Relaxed structures from a DFT study of the reaction N-SiH3* + NH3 → N-SiH2(NH2)* + H2 (co-reactant's ligand exchange; following N-H* + SiH3(NiPr2) → N-SiH3* + HNiPr2; the grafted Si is bonded to one NH of the surface) on β-Si3N4(0001) with 6.0 NH2 and 6.0 NH per nm²

They can include metastable forms and reference structures, such as a clean host or a free molecule. Learned potentials proposed many of the starting structures, and made any amorphous part.

A slab (H47N69Si46), relaxed in r2SCAN+rVV10 with the first 60 atoms held:
162
Lattice="13.1581 0 0 -6.5791 11.3953 0 0 0 22.5" pbc="T T F"
H 10.907 0.976 6
H 6.859 1.361 6
H 1.971 1.461 6
H 4.328 4.775 6
H 0.28 5.159 6
H 8.55 5.26 6
H -2.251 8.573 6
H 6.859 8.958 6
H 1.971 9.058 6
H 4.546 1.866 6.36
H -0.657 2.727 6.36
H 9.268 3.005 6.359
H -2.033 5.664 6.36
H 5.922 6.525 6.36
H 2.69 6.803 6.359
H 4.546 9.463 6.36
H -0.657 10.323 6.36
H -3.89 10.602 6.359
N 8.772 0 7.197
Si 10.487 0.212 7.197
Si 7.731 1.378 7.197
Si 1.52 2.207 7.197
N -0.203 2.392 7.197
N 4.609 2.426 7.197
N 8.752 2.779 7.197
N 2.193 3.798 7.197
Si 3.908 4.011 7.197
Si 1.152 5.177 7.197
Si 8.099 6.006 7.197
N -1.97 6.225 7.197
N 6.376 6.19 7.197
N 2.173 6.577 7.197
N -4.386 7.597 7.197
Si -2.672 7.809 7.197
Si 7.731 8.975 7.197
Si 1.52 9.804 7.197
N -0.203 9.989 7.197
N 4.609 10.023 7.197
N -4.406 10.375 7.197
N 4.386 0 8.649
N 10.985 1.02 8.649
N 1.97 1.372 8.649
N 6.782 1.406 8.649
Si 5.059 1.591 8.649
Si -1.152 2.42 8.649
Si 9.251 3.586 8.649
N -2.193 3.798 8.649
N 4.406 4.818 8.649
N 0.203 5.205 8.649
N 8.549 5.171 8.649
Si -1.52 5.39 8.649
Si 5.427 6.218 8.649
Si 2.672 7.384 8.649
N 4.386 7.597 8.649
N -2.173 8.617 8.649
N 1.97 8.969 8.649
N 6.782 9.003 8.649
Si 5.059 9.188 8.649
Si -1.152 10.017 8.649
Si -3.908 11.183 8.649
N 8.771 -0.001 10.135
Si 10.492 0.201 10.103
Si 7.738 1.391 10.104
Si 1.506 2.208 10.102
N -0.219 2.392 10.095
N 4.619 2.414 10.095
N 8.76 2.792 10.095
N 2.193 3.799 10.131
Si 3.914 3.998 10.102
Si 1.159 5.189 10.102
Si 8.086 6.006 10.102
N -1.962 6.212 10.095
N 6.36 6.19 10.095
N 2.182 6.59 10.095
N -4.386 7.597 10.131
Si -2.665 7.797 10.102
Si 7.738 8.987 10.102
Si 1.505 9.804 10.102
N -0.219 9.988 10.094
N 4.616 10.01 10.095
N -4.4 10.389 10.095
N 4.384 0.002 11.646
N 10.989 1.003 11.557
N 1.952 1.377 11.556
N 6.797 1.418 11.559
Si 5.077 1.587 11.557
Si -1.164 2.409 11.556
Si 9.245 3.601 11.557
N -2.194 3.799 11.649
N 4.411 4.802 11.556
N 0.216 5.222 11.557
N 8.531 5.175 11.557
Si -1.505 5.386 11.557
Si 5.418 6.206 11.556
Si 2.67 7.4 11.555
N -2.169 8.6 11.556
N 1.949 8.97 11.559
N 6.795 9.016 11.557
Si 5.077 9.185 11.555
Si -1.167 10.007 11.554
Si -3.913 11.2 11.556
N 4.388 7.598 11.651
N -0.155 2.426 12.935
N 4.565 2.453 12.938
N 8.753 2.723 12.938
N 6.423 6.219 12.938
N -2.018 6.253 12.937
N 2.188 6.514 12.941
N -0.16 10.026 12.931
N 4.562 10.055 12.935
N -4.406 10.323 12.938
Si 10.478 0.235 13.025
Si 7.72 1.365 13.028
Si 1.539 2.209 13.02
Si 3.9 4.022 13.018
Si 1.144 5.157 13.019
Si 8.118 6.007 13.021
Si -2.681 7.826 13.021
Si 7.723 8.961 13.021
Si 1.53 9.811 13.017
N 2.195 3.798 13.183
N -4.387 7.598 13.185
N 2.194 11.393 13.201
H 4.157 1.82 13.625
H 9.506 2.684 13.624
H -0.496 3.101 13.618
H -2.431 5.62 13.622
H 2.972 6.418 13.589
H 6.081 6.894 13.621
H 4.21 9.417 13.642
H -3.65 10.281 13.621
H -0.505 10.695 13.619
H 1.822 7.938 14.342
N 10.922 1.148 14.42
N 6.721 1.294 14.43
N 2.098 1.378 14.427
N 4.335 4.933 14.423
N 0.145 5.096 14.426
N 8.678 5.176 14.427
N -2.239 8.728 14.427
N 1.988 8.938 14.434
N 6.722 8.894 14.43
H 11.903 1.359 14.539
H 1.786 0.427 14.563
H 6.061 2.04 14.591
H 8.368 4.226 14.569
H 5.315 5.134 14.561
H -0.52 5.844 14.559
H -1.259 8.929 14.568
H 6.088 9.664 14.593
H 10.508 0.82 15.281
H 7.182 1 15.279
H 2.037 1.912 15.283
H 3.898 4.619 15.278
H 0.64 4.889 15.282
H 8.634 5.713 15.282
H -2.679 8.418 15.281
H 7.215 8.647 15.277
Si 2.303 9.536 16.001
H 3.678 10.099 16.145
H 1.374 10.624 16.422
H 2.175 8.421 16.975

A slab (H47N69Si46), relaxed in r2SCAN+rVV10 with the first 60 atoms held:
162
Lattice="13.1581 0 0 -6.5791 11.3953 0 0 0 27.5" pbc="T T F"
H 10.907 0.976 6
H 6.859 1.361 6
H 1.971 1.461 6
H 4.328 4.775 6
H 0.28 5.159 6
H 8.55 5.26 6
H -2.251 8.573 6
H 6.859 8.958 6
H 1.971 9.058 6
H 4.546 1.866 6.36
H -0.657 2.727 6.36
H 9.269 3.005 6.359
H -2.033 5.664 6.36
H 5.922 6.525 6.36
H 2.689 6.803 6.359
H 4.546 9.463 6.36
H -0.657 10.323 6.36
H -3.89 10.602 6.359
N 8.772 0 7.197
Si 10.487 0.212 7.197
Si 7.731 1.379 7.197
Si 1.52 2.207 7.197
N -0.203 2.392 7.197
N 4.609 2.426 7.197
N 8.752 2.779 7.197
N 2.193 3.798 7.197
Si 3.908 4.011 7.197
Si 1.152 5.177 7.197
Si 8.099 6.006 7.197
N -1.97 6.225 7.197
N 6.376 6.191 7.197
N 2.173 6.577 7.197
N -4.386 7.597 7.197
Si -2.672 7.809 7.197
Si 7.731 8.975 7.197
Si 1.52 9.804 7.197
N -0.203 9.989 7.197
N 4.609 10.023 7.197
N -4.406 10.375 7.197
N 4.386 0 8.649
N 10.985 1.02 8.649
N 1.97 1.372 8.649
N 6.783 1.406 8.649
Si 5.059 1.591 8.649
Si -1.152 2.42 8.649
Si 9.251 3.586 8.649
N -2.193 3.799 8.649
N 4.406 4.818 8.649
N 0.203 5.205 8.649
N 8.549 5.171 8.649
Si -1.52 5.389 8.649
Si 5.427 6.218 8.649
Si 2.672 7.384 8.649
N 4.386 7.597 8.649
N -2.173 8.617 8.649
N 1.97 8.969 8.649
N 6.782 9.003 8.649
Si 5.059 9.188 8.649
Si -1.152 10.017 8.649
Si -3.908 11.183 8.649
Si 10.492 0.201 10.102
Si 7.738 1.39 10.103
Si 1.506 2.208 10.102
N -0.219 2.392 10.094
N 4.619 2.414 10.095
N 8.76 2.792 10.094
N 2.193 3.799 10.132
Si 3.915 3.998 10.102
Si 1.159 5.189 10.102
Si 8.086 6.006 10.102
N -1.962 6.212 10.094
N 6.361 6.191 10.094
N 2.182 6.591 10.095
N -4.386 7.597 10.13
Si -2.665 7.797 10.102
Si 7.739 8.987 10.102
Si 1.505 9.804 10.102
N -0.219 9.988 10.094
N 4.617 10.01 10.095
N -4.399 10.389 10.094
N 2.193 11.394 10.135
N 4.384 0.002 11.646
N 10.989 1.003 11.556
N 1.952 1.377 11.556
N 6.797 1.418 11.558
Si 5.078 1.587 11.557
Si -1.164 2.409 11.556
Si 9.246 3.601 11.557
N -2.193 3.799 11.648
N 4.411 4.802 11.556
N 0.216 5.222 11.557
N 8.531 5.175 11.556
Si -1.505 5.386 11.556
Si 5.418 6.206 11.556
Si 2.67 7.399 11.555
N -2.169 8.6 11.556
N 1.949 8.97 11.558
N 6.796 9.016 11.556
Si 5.077 9.185 11.554
Si -1.167 10.007 11.553
Si -3.913 11.199 11.555
N 4.388 7.598 11.651
N -0.155 2.425 12.934
N 4.565 2.453 12.938
N 8.753 2.723 12.937
N 6.423 6.219 12.938
N -2.018 6.252 12.937
N 2.189 6.514 12.941
N -0.16 10.026 12.931
N 4.563 10.055 12.934
N -4.406 10.323 12.938
Si 10.478 0.235 13.024
Si 7.72 1.364 13.028
Si 1.539 2.208 13.019
Si 3.9 4.022 13.018
Si 1.144 5.157 13.019
Si 8.118 6.007 13.021
Si -2.681 7.826 13.021
Si 7.723 8.961 13.02
Si 1.53 9.811 13.017
N 2.195 3.798 13.182
N -4.386 7.598 13.185
N 2.194 11.393 13.2
H 4.157 1.82 13.625
H 9.506 2.683 13.623
H -0.496 3.1 13.618
H -2.431 5.62 13.621
H 2.973 6.417 13.588
H 6.082 6.895 13.62
H 4.212 9.417 13.641
H -3.65 10.28 13.621
H -0.505 10.695 13.619
H 1.822 7.937 14.339
N 10.922 1.147 14.42
N 6.721 1.293 14.43
N 2.098 1.377 14.427
N 4.335 4.934 14.422
N 0.145 5.096 14.426
N 8.678 5.176 14.427
N -2.239 8.728 14.426
N 1.987 8.937 14.433
N 6.722 8.894 14.43
H 11.902 1.357 14.542
H 1.787 0.426 14.562
H 6.062 2.039 14.59
H 8.368 4.225 14.567
H 5.315 5.136 14.559
H -0.521 5.844 14.556
H -1.258 8.927 14.567
H 6.089 9.664 14.593
H 10.505 0.822 15.281
H 7.184 1.001 15.278
H 2.036 1.912 15.282
H 3.9 4.619 15.278
H 0.641 4.892 15.282
H 8.632 5.711 15.282
H -2.678 8.417 15.281
H 7.216 8.647 15.276
Si 2.32 9.53 15.999
H 3.704 10.072 16.137
H 1.41 10.633 16.423
H 2.179 8.417 16.974

A slab (H50N70Si46), relaxed in r2SCAN+rVV10 with the first 60 atoms held:
166
Lattice="13.1581 0 0 -6.5791 11.3953 0 0 0 27.5" pbc="T T F"
H 10.907 0.976 6
H 6.859 1.361 6
H 1.971 1.461 6
H 4.328 4.775 6
H 0.28 5.159 6
H 8.55 5.26 6
H -2.251 8.573 6
H 6.859 8.958 6
H 1.971 9.058 6
H 4.546 1.866 6.36
H -0.657 2.727 6.36
H 9.269 3.005 6.359
H -2.033 5.664 6.36
H 5.922 6.525 6.36
H 2.689 6.803 6.359
H 4.546 9.463 6.36
H -0.657 10.323 6.36
H -3.89 10.602 6.359
N 8.772 0 7.197
Si 10.487 0.212 7.197
Si 7.731 1.379 7.197
Si 1.52 2.207 7.197
N -0.203 2.392 7.197
N 4.609 2.426 7.197
N 8.752 2.779 7.197
N 2.193 3.798 7.197
Si 3.908 4.011 7.197
Si 1.152 5.177 7.197
Si 8.099 6.006 7.197
N -1.97 6.225 7.197
N 6.376 6.191 7.197
N 2.173 6.577 7.197
N -4.386 7.597 7.197
Si -2.672 7.809 7.197
Si 7.731 8.975 7.197
Si 1.52 9.804 7.197
N -0.203 9.989 7.197
N 4.609 10.023 7.197
N -4.406 10.375 7.197
N 4.386 0 8.649
N 10.985 1.02 8.649
N 1.97 1.372 8.649
N 6.783 1.406 8.649
Si 5.059 1.591 8.649
Si -1.152 2.42 8.649
Si 9.251 3.586 8.649
N -2.193 3.799 8.649
N 4.406 4.818 8.649
N 0.203 5.205 8.649
N 8.549 5.171 8.649
Si -1.52 5.389 8.649
Si 5.427 6.218 8.649
Si 2.672 7.384 8.649
N 4.386 7.597 8.649
N -2.173 8.617 8.649
N 1.97 8.969 8.649
N 6.782 9.003 8.649
Si 5.059 9.188 8.649
Si -1.152 10.017 8.649
Si -3.908 11.183 8.649
Si 10.492 0.201 10.103
Si 7.74 1.39 10.102
Si 1.504 2.208 10.102
N -0.22 2.393 10.095
N 4.617 2.414 10.091
N 8.761 2.792 10.094
N 2.193 3.799 10.132
Si 3.914 3.998 10.1
Si 1.159 5.19 10.103
Si 8.086 6.006 10.103
N -1.962 6.211 10.095
N 6.36 6.191 10.096
N 2.184 6.591 10.096
N -4.387 7.597 10.132
Si -2.665 7.797 10.102
Si 7.738 8.987 10.101
Si 1.506 9.802 10.106
N -0.218 9.985 10.092
N 4.617 10.009 10.097
N -4.401 10.388 10.092
N 2.193 11.393 10.132
Si 5.079 1.579 11.546
Si -3.91 11.2 11.549
N 10.99 1.001 11.557
N 1.948 1.374 11.555
N 6.797 1.423 11.552
Si -1.166 2.408 11.556
Si 9.245 3.602 11.557
N -2.193 3.799 11.647
N 4.413 4.8 11.557
N 0.218 5.226 11.56
N 8.529 5.176 11.558
Si -1.504 5.386 11.557
Si 5.417 6.207 11.556
Si 2.669 7.402 11.557
N -2.169 8.597 11.556
N 1.944 8.969 11.566
N 6.795 9.018 11.56
Si 5.074 9.187 11.56
Si -1.166 10.004 11.551
N -2.194 11.393 11.631
N 4.388 7.598 11.655
N -0.157 2.427 12.935
N 4.552 2.434 12.923
N 8.75 2.727 12.937
N -2.02 6.249 12.938
N 6.421 6.22 12.941
N 2.201 6.508 12.942
N -0.168 10.031 12.93
N 4.56 10.052 12.943
N -4.39 10.322 12.933
Si 10.47 0.234 13.025
Si 7.716 1.367 13.024
Si 1.535 2.205 13.019
Si 3.896 4.003 13.005
Si 1.147 5.158 13.023
Si 8.119 6.008 13.024
Si -2.678 7.824 13.022
Si 7.734 8.966 13.013
Si 1.522 9.811 13.031
N 8.766 0.002 13.183
N 2.194 3.795 13.183
N -4.386 7.599 13.187
H 4.15 1.801 13.613
H 9.504 2.677 13.622
H -0.498 3.102 13.62
H -2.428 5.617 13.625
H 2.974 6.431 13.601
H 6.075 6.879 13.635
H 4.18 9.421 13.646
H -3.627 10.27 13.609
H -0.514 10.701 13.616
N 10.911 1.146 14.42
N 6.712 1.302 14.417
N 2.093 1.373 14.427
N 4.384 4.848 14.445
N 0.148 5.1 14.43
N 8.673 5.177 14.431
H 1.938 7.963 14.381
N -2.235 8.725 14.428
N 6.747 8.956 14.446
H 1.796 0.415 14.545
H 11.89 1.359 14.543
H 5.385 4.992 14.517
N 1.989 8.973 14.454
H 6.134 9.758 14.535
H 6.053 2.045 14.585
H 8.379 4.22 14.564
H -0.51 5.856 14.556
H -1.254 8.931 14.559
H 10.496 0.81 15.279
H 7.147 0.963 15.263
H 1.998 1.896 15.286
H 4.044 4.373 15.273
H 0.653 4.914 15.286
H 8.623 5.707 15.289
H -2.656 8.396 15.286
H 7.314 8.858 15.281
H 4.198 6.636 15.612
H 5.134 7.963 15.574
N 4.305 7.566 16.013
Si 2.229 9.607 16.03
H 1.276 10.745 16.232
H 3.565 10.213 16.29
H 4.506 7.456 17
H 1.893 8.627 17.088

A slab (H50N70Si46), relaxed in r2SCAN+rVV10 with the first 60 atoms held:
166
Lattice="13.1581 0 0 -6.5791 11.3953 0 0 0 27.5" pbc="T T F"
H 10.907 0.976 6
H 6.859 1.361 6
H 1.971 1.461 6
H 4.328 4.775 6
H 0.28 5.159 6
H 8.55 5.26 6
H -2.251 8.573 6
H 6.859 8.958 6
H 1.971 9.058 6
H 4.546 1.866 6.36
H -0.657 2.727 6.36
H 9.269 3.005 6.359
H -2.033 5.664 6.36
H 5.922 6.525 6.36
H 2.689 6.803 6.359
H 4.546 9.463 6.36
H -0.657 10.323 6.36
H -3.89 10.602 6.359
N 8.772 0 7.197
Si 10.487 0.212 7.197
Si 7.731 1.379 7.197
Si 1.52 2.207 7.197
N -0.203 2.392 7.197
N 4.609 2.426 7.197
N 8.752 2.779 7.197
N 2.193 3.798 7.197
Si 3.908 4.011 7.197
Si 1.152 5.177 7.197
Si 8.099 6.006 7.197
N -1.97 6.225 7.197
N 6.376 6.191 7.197
N 2.173 6.577 7.197
N -4.386 7.597 7.197
Si -2.672 7.809 7.197
Si 7.731 8.975 7.197
Si 1.52 9.804 7.197
N -0.203 9.989 7.197
N 4.609 10.023 7.197
N -4.406 10.375 7.197
N 4.386 0 8.649
N 10.985 1.02 8.649
N 1.97 1.372 8.649
N 6.783 1.406 8.649
Si 5.059 1.591 8.649
Si -1.152 2.42 8.649
Si 9.251 3.586 8.649
N -2.193 3.799 8.649
N 4.406 4.818 8.649
N 0.203 5.205 8.649
N 8.549 5.171 8.649
Si -1.52 5.389 8.649
Si 5.427 6.218 8.649
Si 2.672 7.384 8.649
N 4.386 7.597 8.649
N -2.173 8.617 8.649
N 1.97 8.969 8.649
N 6.782 9.003 8.649
Si 5.059 9.188 8.649
Si -1.152 10.017 8.649
Si -3.908 11.183 8.649
Si 10.492 0.201 10.102
Si 7.737 1.39 10.105
Si 1.506 2.208 10.102
N -0.219 2.393 10.093
N 4.617 2.413 10.093
N 8.761 2.791 10.094
N 2.193 3.799 10.132
Si 3.914 3.998 10.101
Si 1.159 5.189 10.102
Si 8.086 6.006 10.102
N -1.961 6.213 10.094
N 6.361 6.19 10.094
N 2.181 6.591 10.095
N -4.385 7.597 10.131
Si -2.664 7.798 10.103
Si 7.738 8.987 10.102
Si 1.504 9.803 10.103
N -0.22 9.988 10.095
N 4.617 10.01 10.095
N -4.401 10.389 10.094
N 2.193 11.394 10.136
N 4.381 0.001 11.643
N 10.993 1.003 11.557
N 1.946 1.375 11.557
N 6.796 1.42 11.559
Si 5.076 1.585 11.553
Si -1.162 2.412 11.553
Si 9.249 3.601 11.554
N -2.191 3.801 11.645
N 4.411 4.8 11.555
N 0.217 5.226 11.558
N 8.533 5.174 11.556
Si -1.504 5.388 11.556
Si 5.418 6.204 11.555
Si 2.669 7.4 11.556
N 4.387 7.595 11.648
N -2.167 8.599 11.558
N 1.945 8.97 11.562
N 6.795 9.015 11.556
Si 5.076 9.181 11.553
Si -1.166 10.009 11.557
Si -3.916 11.198 11.556
N -0.157 2.434 12.935
N 4.548 2.445 12.93
N 8.763 2.72 12.93
N 6.423 6.216 12.936
N -2.019 6.251 12.938
N 2.192 6.515 12.944
N -0.161 10.037 12.936
N 4.553 10.045 12.932
N -4.407 10.319 12.937
Si 10.477 0.229 13.018
Si 7.718 1.369 13.033
Si 1.536 2.21 13.02
Si 3.897 4.019 13.016
Si 1.145 5.16 13.02
Si 8.117 6.001 13.022
Si -2.682 7.825 13.023
Si 7.723 8.956 13.02
Si 1.528 9.816 13.02
N 8.775 0.002 13.198
N 2.192 3.799 13.184
N 8.771 7.593 13.186
H 4.138 1.812 13.616
H 9.49 2.719 13.639
H -0.491 3.119 13.613
H -2.428 5.617 13.623
H 2.977 6.414 13.59
H 6.081 6.888 13.621
H 4.18 9.406 13.629
H -3.65 10.276 13.619
H -0.496 10.709 13.627
H 1.841 7.945 14.346
N 10.97 1.097 14.439
N 6.715 1.327 14.432
N 2.091 1.376 14.425
N 4.343 4.923 14.421
N 0.143 5.1 14.428
N 8.666 5.171 14.438
N -2.241 8.728 14.426
N 1.994 8.947 14.438
N 6.718 8.89 14.427
H 11.959 1.32 14.457
H 6.031 2.071 14.472
H 1.788 0.423 14.562
H 8.311 4.24 14.615
H 5.325 5.118 14.551
H -0.517 5.854 14.556
H -1.265 8.948 14.565
H 6.074 9.654 14.576
H 10.72 0.577 15.273
H 7.268 1.345 15.284
H 2.049 1.909 15.283
H 3.92 4.593 15.277
H 0.645 4.903 15.283
H 8.609 5.737 15.274
H -2.68 8.426 15.284
H 7.21 8.656 15.278
H 9.767 2.417 15.882
Si 2.196 9.563 16.02
H 3.538 10.192 16.224
H 1.195 10.595 16.404
N 9.033 2.592 16.566
H 9.21 3.512 16.953
H 2.099 8.438 16.986
H 9.182 1.932 17.322

A slab (H50N70Si46), relaxed in r2SCAN+rVV10 with the first 60 atoms held:
166
Lattice="13.1581 0 0 -6.5791 11.3953 0 0 0 27.5" pbc="T T F"
H 10.907 0.976 6
H 6.859 1.361 6
H 1.971 1.461 6
H 4.328 4.775 6
H 0.28 5.159 6
H 8.55 5.26 6
H -2.251 8.573 6
H 6.859 8.958 6
H 1.971 9.058 6
H 4.546 1.866 6.36
H -0.657 2.727 6.36
H 9.269 3.005 6.359
H -2.033 5.664 6.36
H 5.922 6.525 6.36
H 2.689 6.803 6.359
H 4.546 9.463 6.36
H -0.657 10.323 6.36
H -3.89 10.602 6.359
N 8.772 0 7.197
Si 10.487 0.212 7.197
Si 7.731 1.379 7.197
Si 1.52 2.207 7.197
N -0.203 2.392 7.197
N 4.609 2.426 7.197
N 8.752 2.779 7.197
N 2.193 3.798 7.197
Si 3.908 4.011 7.197
Si 1.152 5.177 7.197
Si 8.099 6.006 7.197
N -1.97 6.225 7.197
N 6.376 6.191 7.197
N 2.173 6.577 7.197
N -4.386 7.597 7.197
Si -2.672 7.809 7.197
Si 7.731 8.975 7.197
Si 1.52 9.804 7.197
N -0.203 9.989 7.197
N 4.609 10.023 7.197
N -4.406 10.375 7.197
N 4.386 0 8.649
N 10.985 1.02 8.649
N 1.97 1.372 8.649
N 6.783 1.406 8.649
Si 5.059 1.591 8.649
Si -1.152 2.42 8.649
Si 9.251 3.586 8.649
N -2.193 3.799 8.649
N 4.406 4.818 8.649
N 0.203 5.205 8.649
N 8.549 5.171 8.649
Si -1.52 5.389 8.649
Si 5.427 6.218 8.649
Si 2.672 7.384 8.649
N 4.386 7.597 8.649
N -2.173 8.617 8.649
N 1.97 8.969 8.649
N 6.782 9.003 8.649
Si 5.059 9.188 8.649
Si -1.152 10.017 8.649
Si -3.908 11.183 8.649
Si 10.493 0.201 10.102
Si 7.738 1.39 10.103
Si 1.506 2.208 10.101
N -0.219 2.392 10.093
N 4.618 2.413 10.096
N 8.76 2.792 10.094
N 2.193 3.799 10.131
Si 3.915 3.999 10.103
Si 1.159 5.189 10.102
Si 8.086 6.007 10.102
N -1.961 6.213 10.094
N 6.36 6.19 10.094
N 2.183 6.59 10.095
N -4.386 7.597 10.13
Si -2.665 7.798 10.102
Si 7.738 8.987 10.102
Si 1.505 9.803 10.102
N -0.219 9.988 10.094
N 4.617 10.01 10.095
N -4.399 10.389 10.094
N 2.193 11.394 10.134
N 4.384 0.001 11.648
N 10.99 1.003 11.556
N 1.952 1.376 11.555
N 6.797 1.418 11.558
Si 5.077 1.585 11.556
Si -1.165 2.411 11.553
Si 9.246 3.603 11.555
N -2.193 3.801 11.645
N 4.412 4.8 11.557
N 0.217 5.223 11.558
N 8.531 5.176 11.556
Si -1.504 5.388 11.557
Si 5.418 6.205 11.556
Si 2.671 7.398 11.555
N -2.169 8.6 11.556
N 1.949 8.969 11.558
N 6.796 9.017 11.556
Si 5.077 9.185 11.555
Si -1.166 10.007 11.554
Si -3.914 11.198 11.556
N 4.388 7.597 11.65
N -0.157 2.431 12.931
N 4.566 2.45 12.938
N 8.756 2.725 12.935
N 6.424 6.219 12.937
N -2.018 6.253 12.938
N 2.193 6.512 12.942
N -0.158 10.029 12.93
N 4.561 10.054 12.936
N -4.41 10.325 12.939
Si 10.479 0.235 13.024
Si 7.723 1.368 13.025
Si 1.535 2.211 13.014
Si 3.903 4.021 13.022
Si 1.146 5.156 13.02
Si 8.118 6.007 13.021
Si -2.682 7.826 13.022
Si 7.722 8.96 13.021
Si 1.532 9.813 13.015
N 8.774 0 13.197
N 2.197 3.795 13.181
N -4.386 7.599 13.185
H 4.183 1.82 13.64
H 9.508 2.686 13.622
H -0.495 3.109 13.614
H -2.433 5.62 13.621
H 2.978 6.411 13.589
H 6.08 6.891 13.622
H 4.197 9.417 13.638
H -3.658 10.289 13.627
H -0.5 10.7 13.617
H 1.837 7.935 14.325
N 10.923 1.148 14.418
N 6.738 1.3 14.437
N 2.058 1.368 14.437
N 4.339 4.927 14.427
N 0.147 5.095 14.427
N 8.679 5.176 14.427
N -2.236 8.731 14.424
N 1.994 8.936 14.428
N 6.719 8.892 14.428
H 11.901 1.369 14.537
H 1.679 0.437 14.552
H 6.082 2.046 14.617
H 8.364 4.228 14.57
H 5.322 5.126 14.551
H -0.522 5.841 14.553
H -1.255 8.927 14.564
H 6.079 9.655 14.592
H 10.511 0.821 15.281
H 7.244 1.058 15.279
H 1.93 1.915 15.28
H 3.935 4.57 15.283
H 0.647 4.903 15.284
H 8.633 5.713 15.282
H -2.679 8.431 15.282
H 7.202 8.63 15.276
H 3.805 0.72 15.759
Si 2.213 9.531 16.013
H 5.265 0.188 16.203
H 3.531 10.204 16.2
H 1.182 10.529 16.424
N 4.456 0.696 16.541
H 2.15 8.391 16.965
H 4.031 0.121 17.259

A slab (H50N70Si46), relaxed in r2SCAN+rVV10 with the first 60 atoms held:
166
Lattice="13.1581 0 0 -6.5791 11.3953 0 0 0 27.5" pbc="T T F"
H 10.907 0.976 6
H 6.859 1.361 6
H 1.971 1.461 6
H 4.328 4.775 6
H 0.28 5.159 6
H 8.55 5.26 6
H -2.251 8.573 6
H 6.859 8.958 6
H 1.971 9.058 6
H 4.546 1.866 6.36
H -0.657 2.727 6.36
H 9.268 3.005 6.359
H -2.033 5.664 6.36
H 5.922 6.525 6.36
H 2.69 6.803 6.359
H 4.546 9.463 6.36
H -0.657 10.323 6.36
H -3.89 10.602 6.359
N 8.772 0 7.197
Si 10.487 0.212 7.197
Si 7.731 1.378 7.197
Si 1.52 2.207 7.197
N -0.203 2.392 7.197
N 4.609 2.426 7.197
N 8.752 2.779 7.197
N 2.193 3.798 7.197
Si 3.908 4.011 7.197
Si 1.152 5.177 7.197
Si 8.099 6.006 7.197
N -1.97 6.225 7.197
N 6.376 6.19 7.197
N 2.173 6.577 7.197
N -4.386 7.597 7.197
Si -2.672 7.809 7.197
Si 7.731 8.975 7.197
Si 1.52 9.804 7.197
N -0.203 9.989 7.197
N 4.609 10.023 7.197
N -4.406 10.375 7.197
N 4.386 0 8.649
N 10.985 1.02 8.649
N 1.97 1.372 8.649
N 6.782 1.406 8.649
Si 5.059 1.591 8.649
Si -1.152 2.42 8.649
Si 9.251 3.586 8.649
N -2.193 3.798 8.649
N 4.406 4.818 8.649
N 0.203 5.205 8.649
N 8.549 5.171 8.649
Si -1.52 5.39 8.649
Si 5.427 6.218 8.649
Si 2.672 7.384 8.649
N 4.386 7.597 8.649
N -2.173 8.617 8.649
N 1.97 8.969 8.649
N 6.782 9.003 8.649
Si 5.059 9.188 8.649
Si -1.152 10.017 8.649
Si -3.908 11.183 8.649
Si 10.493 0.201 10.103
Si 7.738 1.391 10.104
Si 1.506 2.208 10.101
N -0.22 2.391 10.095
N 4.619 2.414 10.096
N 8.76 2.792 10.095
N 2.193 3.799 10.126
Si 3.914 3.998 10.101
Si 1.159 5.188 10.101
Si 8.086 6.006 10.102
N -1.963 6.212 10.095
N 6.361 6.191 10.095
N 2.182 6.59 10.094
N -4.386 7.597 10.132
Si -2.666 7.798 10.102
Si 7.739 8.987 10.102
Si 1.504 9.804 10.101
N -0.22 9.989 10.095
N 4.617 10.01 10.096
N -4.399 10.389 10.095
N 2.193 11.394 10.136
N 4.384 0.003 11.649
N 10.988 1.003 11.558
N 1.952 1.377 11.554
N 6.798 1.417 11.559
Si 5.077 1.589 11.558
Si -1.163 2.409 11.557
Si 9.246 3.602 11.557
N -2.193 3.799 11.65
N 4.411 4.803 11.553
N 0.215 5.223 11.554
N 8.532 5.175 11.557
Si -1.505 5.387 11.557
Si 5.418 6.204 11.557
Si 2.67 7.398 11.554
N -2.169 8.601 11.557
N 1.949 8.97 11.558
N 6.796 9.015 11.557
Si 5.077 9.184 11.555
Si -1.168 10.008 11.554
Si -3.914 11.2 11.557
N 4.388 7.597 11.652
N -0.154 2.422 12.936
N 4.573 2.458 12.94
N 8.754 2.724 12.938
N 6.423 6.21 12.939
N -2.013 6.254 12.939
N 2.186 6.518 12.942
N -0.16 10.028 12.932
N 4.562 10.054 12.935
N -4.41 10.326 12.94
Si 10.479 0.234 13.025
Si 7.72 1.366 13.029
Si 1.541 2.211 13.017
Si 3.899 4.025 13.018
Si 1.143 5.156 13.016
Si 8.117 6.006 13.021
Si -2.681 7.825 13.022
Si 7.723 8.961 13.021
Si 1.529 9.813 13.013
N 2.196 3.799 13.158
N -4.386 7.598 13.186
N 2.194 11.393 13.206
H 4.161 1.828 13.627
H 9.507 2.684 13.624
H -0.489 3.1 13.62
H -2.418 5.621 13.628
H 2.979 6.403 13.578
H 6.071 6.869 13.632
H 4.209 9.415 13.641
H -3.658 10.291 13.627
H -0.503 10.701 13.617
H 1.841 7.926 14.305
N 10.924 1.145 14.421
N 6.721 1.295 14.431
N 2.108 1.399 14.432
N 4.3 4.934 14.429
N 0.166 5.078 14.436
N 8.68 5.176 14.429
N -2.239 8.729 14.427
N 1.989 8.928 14.425
N 6.722 8.896 14.433
H 11.904 1.364 14.537
H 1.787 0.457 14.601
H 6.057 2.038 14.587
H 8.365 4.227 14.571
H 5.271 5.109 14.637
H -0.491 5.828 14.595
H -1.259 8.931 14.565
H 6.095 9.672 14.59
H 3.756 4.691 15.248
H 10.514 0.815 15.284
H 7.186 1.012 15.282
H 2.079 1.964 15.27
H 0.712 4.869 15.264
H 8.63 5.715 15.282
H -2.675 8.414 15.283
H 7.226 8.662 15.278
Si 2.264 9.51 16
H 3.605 10.139 16.176
H 1.27 10.523 16.46
H 2.337 6.046 16.908
H 2.197 8.364 16.951
N 2.3 5.051 17.102
H 3.096 4.849 17.698
H 1.477 4.903 17.676
